Relaxed surfaces of MgGa2S4 (P-3m1)

Miller indices refer to the conventional cell with roughly a = 3.7 Å, c = 12.3 Å. A slab's termination, or an adsorbate's site, needn't be the most stable one. Unless it was free, the lattice is the bulk crystal's, which may come from another functional.

A (0001) slab (2 Ga, 1 Mg and 4 S atoms), relaxed in r2SCAN+rVV10:
7
Lattice="3.6963 0 0 -1.8482 3.2011 0 0 0 23.3577" pbc="T T F"
S 0 2.134 7.155
Ga 1.848 1.067 8.145
S 1.848 1.067 10.323
Mg 0 0 11.679
S 0 2.134 13.035
Ga 0 2.134 15.212
S 1.848 1.067 16.203
